Relaxed structures: amorphous Fe75B10Co10Ni5

A learned potential made each cell by melting and quenching, and DFT then relaxed it at 0 K.

A cell of the glass, with its volume free (10 B, 10 Co, 75 Fe and 5 Ni atoms), relaxed in r2SCAN:
100
Lattice="10.3864 0 0 0 10.3864 0 0 0 10.3864" pbc="T T T"
Fe 2.905 1.643 0.073
Fe 5.896 5.835 0.279
Fe 6.703 1.012 0.384
Co 0.846 5.913 0.476
Fe 9.5 1.667 0.648
Fe 3.469 6.977 0.702
Ni 1.355 8.362 0.825
Co 1.328 3.241 0.943
Co 3.803 4.374 0.9
B 1.056 1.272 1.02
Fe 8.479 5.432 1.116
Fe 4.687 9.864 1.315
B 5.593 7.728 1.444
Fe 9.425 7.79 1.426
Fe 7.141 9.218 1.637
Fe 4.73 2.036 1.698
B 0.001 4.512 1.69
Fe 2.418 0.056 1.904
Fe 10.223 9.981 1.938
Fe 6.228 4.244 2.006
B 1.591 6.97 2.127
Fe 8.771 3.299 2.167
Fe 2.158 4.966 2.322
B 6.098 0.452 2.507
Fe 8.303 0.76 2.559
Fe 7.2 6.783 2.553
Fe 4.628 6.204 2.69
Fe 0.266 1.686 2.904
B 4.185 4.081 2.898
Fe 10.137 6.117 2.894
Fe 2.646 2.494 2.974
Fe 3.093 8.444 2.975
Fe 6.706 2.329 3.274
Fe 5.548 8.688 3.4
Fe 0.63 8.36 3.533
Ni 8.493 8.727 3.643
Fe 4.361 0.482 3.825
Fe 0.463 4.08 3.835
Fe 8.04 4.731 3.926
Co 2.117 6.47 4.045
Fe 4.776 2.804 4.392
Fe 5.697 4.931 4.389
Fe 1.907 10.359 4.411
Fe 6.965 0.077 4.51
Fe 8.781 2.348 4.546
Fe 3.04 4.477 4.8
Ni 8.979 6.768 4.832
B 3.846 9.186 4.833
Fe 9.666 0.118 4.905
Fe 4.184 7.126 4.905
Fe 6.633 7.172 4.938
Co 0.841 2.199 5.047
Fe 3.01 1.914 5.591
Fe 0.663 6.041 5.655
Fe 2.258 8.173 5.774
Fe 9.604 4.19 5.907
Co 0.05 8.596 5.899
Fe 6.832 3.283 5.953
Fe 5.584 9.159 6.113
Fe 5.339 1.281 6.232
Fe 8.002 8.761 6.248
Fe 7.619 5.552 6.455
Fe 7.776 0.928 6.62
Fe 5.158 5.861 6.572
Fe 1.591 3.612 6.83
Fe 3.499 10.17 6.793
Co 1.257 0.575 6.871
Co 9.829 1.991 6.9
Fe 4.388 3.705 6.949
Fe 2.727 5.892 6.945
Co 9.283 6.99 7.251
B 0.966 7.169 7.363
Fe 4.082 7.97 7.824
Fe 9.558 9.855 7.78
Ni 3.217 2.083 8.011
Fe 8.47 3.61 7.955
Fe 6.533 7.247 7.971
Fe 1.649 8.961 8.045
Fe 0.367 5.272 8.174
Fe 6.338 2.12 8.273
Fe 6.296 4.634 8.319
Fe 6.809 9.823 8.397
B 8.29 8.274 8.53
B 2.4 0.445 8.695
Fe 0.799 2.199 8.892
Ni 4.279 5.768 8.943
Fe 8.573 1.447 8.968
Fe 8.318 5.791 9.097
Co 2.104 6.883 9.117
Fe 4.724 0.489 9.176
Fe 2.415 4.251 9.256
Fe 10.208 7.752 9.331
Fe 4.861 3.178 9.706
Fe 0.697 10.359 9.844
Fe 5.311 8.387 9.86
Fe 3.079 9.288 9.955
Fe 9.83 3.957 10.064
Fe 8.655 9.736 10.207
Fe 7.355 3.479 10.272
Fe 7.499 7.599 10.372

A cell of the glass, with its volume free (10 B, 10 Co, 75 Fe and 5 Ni atoms), relaxed in r2SCAN:
100
Lattice="10.3929 0 0 0 10.3929 0 0 0 10.3929" pbc="T T T"
Fe 2.159 5.558 0.033
Fe 3.351 3.402 0.13
Fe 7.386 4.745 0.194
Fe 10.012 5.485 0.169
Fe 3.485 9.269 0.236
Fe 10.301 9.89 0.248
Fe 1.806 1.279 0.42
Co 9.314 3.127 0.502
Fe 7.89 7.182 0.67
Fe 4.614 5.604 0.909
Co 6.7 1.404 1.004
Fe 5.347 7.846 1.134
Co 7.931 9.542 1.084
Fe 5.363 3.402 1.383
Fe 1.053 3.515 1.447
B 4.565 1.53 1.602
Fe 9.018 1.144 1.672
Fe 9.99 7.624 1.72
Fe 5.5 10.08 1.774
Fe 2.832 7.158 1.906
Fe 1.598 9.2 2.082
Fe 9.018 5.241 2.239
Fe 6.641 5.711 2.345
Fe 7.508 3.164 2.355
Co 3.204 4.759 2.442
B 3.996 8.739 2.429
Fe 0.946 5.658 2.511
Co 3.32 0.245 2.632
Fe 0.778 1.052 2.559
Fe 3.031 2.505 2.679
Fe 7.245 8.127 2.907
Fe 9.488 9.404 3.134
Fe 7.348 0.403 3.342
Fe 9.777 2.975 3.301
Ni 5.293 1.731 3.515
Fe 4.732 6.787 3.45
B 1.675 3.963 3.561
Fe 5.497 4.189 3.877
Fe 0.953 7.682 3.919
Fe 5.268 9.518 4.033
Fe 8.223 4.586 4.321
Fe 9.103 6.963 4.336
Fe 3.178 8.477 4.317
Ni 1.376 10.129 4.358
Fe 2.629 5.857 4.495
Co 9.362 0.747 4.624
Fe 1.213 2.24 4.72
Ni 7.399 2.474 4.689
Fe 0.264 4.876 4.813
Fe 6.767 6.337 4.854
Fe 3.454 0.833 4.99
Fe 3.25 3.502 4.993
Fe 7.426 8.903 5.241
B 5.273 7.733 5.274
Co 10.079 9.011 5.579
Fe 6.36 0.631 5.73
B 6.788 4.239 5.81
Fe 9.55 2.597 6.027
Fe 5.3 2.721 6.142
Fe 4.784 5.188 6.052
Fe 0.81 6.89 6.225
Co 3.614 7.178 6.44
Fe 0.715 0.59 6.545
Fe 2.176 9.114 6.488
Fe 4.691 9.349 6.451
Fe 8.561 5.301 6.572
Fe 8.735 7.688 6.878
Fe 1.91 2.572 7.03
Fe 2.466 5.067 7.002
Fe 8.683 0.131 7.114
Fe 6.157 6.958 7.095
Ni 7.53 2.59 7.188
Fe 0.279 4.262 7.162
Fe 3.74 1.086 7.34
Fe 6.722 9.143 7.696
Fe 6.433 4.643 7.974
Fe 0.168 8.884 8.131
Fe 6.052 1.009 8.159
Fe 4.138 3.342 8.201
Fe 0.281 6.229 8.445
Fe 2.353 7.415 8.37
Fe 4.101 5.688 8.643
B 4.504 10.045 8.637
Fe 0.066 1.54 8.718
Fe 8.911 3.846 8.709
Fe 4.58 8.118 8.666
Fe 8.289 6.327 8.801
Fe 2.167 10.21 8.777
B 2.532 2.025 8.967
Co 8.43 8.91 9.171
Fe 1.153 3.644 9.35
Ni 8.256 0.976 9.481
Fe 6.602 2.785 9.561
Fe 6.062 6.554 9.637
B 5.333 4.401 9.793
Fe 4.266 1.224 9.94
B 9.715 7.539 9.943
Co 6.135 9.676 9.915
B 3.592 7.155 10.242
Fe 1.298 7.814 10.385

A cell of the glass, with its volume free (10 B, 10 Co, 75 Fe and 5 Ni atoms), relaxed in r2SCAN:
100
Lattice="10.3855 0 0 0 10.3855 0 0 0 10.3855" pbc="T T T"
Fe 8.08 3.641 0.036
Co 4.736 5.719 0.151
Fe 8.696 5.938 0.203
Fe 0.281 0.113 0.294
Fe 1.702 8.525 0.282
Co 3.333 2.165 0.48
Ni 4.126 7.944 0.633
Fe 3.377 10.22 0.6
Fe 9.39 8.321 0.749
Fe 0.368 4.18 0.77
Fe 6.761 7.608 0.876
Fe 5.365 1.107 1.112
Fe 7.64 10.215 1.102
Fe 9.22 1.925 1.266
Fe 6.652 5.199 1.358
Fe 2.162 6.279 1.368
B 10.364 6.395 1.4
Fe 1.355 1.784 1.801
Fe 4.708 3.682 1.914
B 1.612 10.025 1.874
Fe 6.939 2.558 1.954
Fe 8.728 4.231 2.289
Fe 2.382 3.853 2.443
Fe 4.422 6.378 2.414
Fe 5.277 9.118 2.448
Fe 9.954 0.125 2.684
Fe 3.494 1.025 2.722
Fe 8.636 6.618 2.668
Fe 0.537 8.078 2.733
Fe 2.925 8.621 2.707
B 8.046 0.804 2.852
Co 0.379 5.433 3.102
Fe 8.026 8.945 3.071
Ni 6.361 7.13 3.302
Co 6.228 0.513 3.45
Fe 0.178 3.139 3.53
Co 6.543 4.547 3.58
Fe 2.328 6.425 3.798
Co 1.63 0.043 3.866
Fe 5.145 2.438 4.037
Fe 8.209 2.408 4.086
Fe 3.933 4.658 4.073
B 1.821 4.475 4.352
Fe 8.762 4.867 4.639
Fe 2.354 2.375 4.701
Fe 4.265 7.647 4.752
Fe 10.047 9.188 4.824
Fe 3.955 10.224 4.755
Co 0.062 1.355 5.031
Fe 7.932 7.192 4.972
Co 8.154 0.169 5.079
Fe 0.084 6.797 5.103
Co 2.028 8.381 5.056
Fe 6.262 9.035 5.104
Fe 5.668 5.773 5.404
Ni 6.965 3.544 5.791
Fe 5.849 1.014 5.919
Fe 0.613 4.437 5.987
Fe 4.56 3.688 6.071
Fe 2.794 5.79 6.116
Fe 9.247 2.892 6.379
Fe 1.732 10.334 6.356
Fe 3.566 1.508 6.619
B 2.572 3.554 6.587
B 0.569 8.502 6.568
B 4.347 7.051 6.834
Fe 8.451 5.684 6.916
Fe 8.894 8.266 6.9
Fe 9.704 0.238 6.966
Fe 6.46 7.247 7.018
Fe 4.421 9.329 7.074
B 6.305 4.87 7.187
Fe 7.657 1.411 7.332
Fe 1.111 2.221 7.276
Fe 2.498 8.024 7.432
Fe 0.366 6.571 7.481
Fe 6.834 9.628 7.583
Fe 5.675 2.734 7.816
Fe 4.369 5.221 8.008
Fe 7.719 3.693 8.158
Fe 1.831 4.703 8.224
Fe 9.931 4.357 8.547
Fe 3.322 2.833 8.559
Fe 2.423 0.215 8.717
B 0.413 0.595 8.662
Fe 0.358 8.806 8.656
Fe 5.097 7.556 8.833
Fe 4.726 0.823 8.895
Fe 9.369 2.039 8.939
Fe 7.966 7.81 9.079
Fe 6.702 5.626 9.165
B 3.614 8.992 9.244
Fe 8.701 10.136 9.202
Fe 2.781 6.746 9.331
Co 7.006 1.499 9.711
Ni 1.163 2.39 9.741
Fe 0.492 6.443 9.802
Fe 5.863 9.467 10.004
Fe 5.472 3.385 10.058
Ni 2.819 4.408 10.361

A cell of the glass, with its volume free (10 B, 10 Co, 75 Fe and 5 Ni atoms), relaxed in r2SCAN:
100
Lattice="10.4074 0 0 0 10.4074 0 0 0 10.4074" pbc="T T T"
B 8.745 3.598 0.012
Fe 8.416 7.014 0.017
Co 8.732 9.464 0.31
Fe 4.937 8.957 0.399
Fe 4.069 0.889 0.53
Fe 9.071 1.551 0.577
Fe 6.639 0.698 0.675
Co 0.291 3.808 0.74
Co 0.292 6.272 0.684
Fe 0.539 9.883 0.924
Fe 2.925 2.995 0.962
B 2.219 0.788 1.324
Fe 7.049 3.179 1.329
Fe 4.954 4.555 1.404
B 5.187 2.155 1.593
Fe 8.757 5.047 1.597
Fe 2.405 5.372 1.561
Fe 3.038 9.34 1.602
Fe 6.655 6.379 1.718
Fe 4.207 7.001 1.763
Fe 9.397 7.878 2.021
Fe 0.67 1.859 2.059
Fe 7.016 8.967 2.1
Fe 1.46 7.732 2.188
Fe 9.19 0.18 2.575
Fe 5.04 0.098 2.774
Fe 6.995 1.512 3.027
Fe 0.177 5.696 2.973
Fe 3.148 1.753 3.115
Fe 9.129 2.967 3.071
Fe 1.544 10.366 3.12
Fe 1.521 3.801 3.167
Co 5.079 3.097 3.325
Fe 6.952 4.551 3.438
B 0.153 8.959 3.356
Co 4.705 5.556 3.675
Fe 3.815 8.455 3.652
Fe 8.317 6.555 3.785
Fe 2.49 6.407 3.91
Fe 6.124 7.495 3.883
B 1.768 8.57 4.15
Fe 8.591 8.95 4.165
Fe 0.748 1.944 4.512
Ni 8.731 0.96 4.746
Fe 9.365 4.616 4.815
Fe 0.097 7.379 4.787
Fe 3.072 3.835 4.887
Fe 6.57 10.072 4.87
Fe 3.04 10.325 4.922
Fe 4.948 1.558 5.061
Co 7.252 2.85 5.068
Fe 0.464 9.928 5.312
B 9.333 2.721 5.444
Ni 5.265 4.01 5.592
Ni 1.407 5.553 5.725
Fe 4.928 8.459 5.746
Fe 6.925 5.562 5.767
Fe 4.082 6.172 5.987
Fe 7.853 7.702 6.047
Fe 2.47 8.142 6.144
Fe 2.432 1.907 6.347
Fe 8.81 9.782 6.57
Fe 0.548 3.611 6.685
Fe 10.02 1.357 6.801
Fe 9.62 5.965 6.776
Fe 4.325 0.122 6.935
Fe 7.178 1.315 6.859
Fe 8.271 3.818 7.105
Fe 0.259 8.095 7.129
Fe 3.301 4.236 7.293
Fe 5.144 2.451 7.413
Fe 6.536 9.35 7.355
Co 1.912 10.213 7.404
Ni 5.752 7.084 7.483
Fe 5.723 4.713 7.987
Fe 1.805 6.17 7.996
B 1.15 1.711 8.068
B 4.039 6.151 8.176
Fe 7.691 6.212 8.208
B 1.939 8.326 8.33
Fe 4.066 8.467 8.314
Co 8.761 8.309 8.415
Fe 3.221 1.835 8.734
Fe 10.372 10.304 8.782
Fe 8.029 0.305 8.879
Co 9.696 2.535 8.858
Fe 1.564 3.619 8.892
Fe 5.465 0.405 9.003
Fe 7.321 2.586 9.149
Fe 9.831 5.047 9.113
Co 6.735 8.584 9.57
Fe 3.57 4.81 9.678
Fe 0.364 8.036 9.736
Fe 2.553 9.798 9.72
Fe 5.129 2.893 9.939
Fe 5.348 6.551 9.907
B 1.55 5.294 10.002
Fe 1.2 1.564 10.141
Ni 7.151 4.851 10.058
Fe 2.773 7.221 10.101
